Relaxed crystal structures

Pt3Se4 (R-3m), relaxed in r2SCAN:
{"group": "R-3m", "cell": {"a": 3.75, "c": 35.781}, "sites": [["Pt", "3a", 0, 0, 0], ["Pt", "6c", 0, 0, 0.1442], ["Se", "6c", 0, 0, 0.2972], ["Se", "6c", 0, 0, 0.4459]]}

Pt3Se4 (P2/m), relaxed in r2SCAN:
{"group": "P2/m", "cell": {"a": 6.974, "b": 3.65, "c": 6.638, "beta": 114.47}, "sites": [["Pt", "1a", 0, 0, 0], ["Pt", "1d", 0.5, 0, 0], ["Pt", "1f", 0, 0.5, 0.5], ["Se", "2n", 0.2332, 0.5, 0.9068], ["Se", "2m", 0.1996, 0, 0.4107]]}

Pt3Bi2S2 (I213), relaxed in PBEsol:
{"group": "I2_13", "cell": {"a": 8.419}, "sites": [["Pt", "12b", 0.2893, 0, 0.25], ["Bi", "8a", 0.0082, 0.0082, 0.0082], ["S", "8a", 0.2744, 0.2744, 0.2744]]}
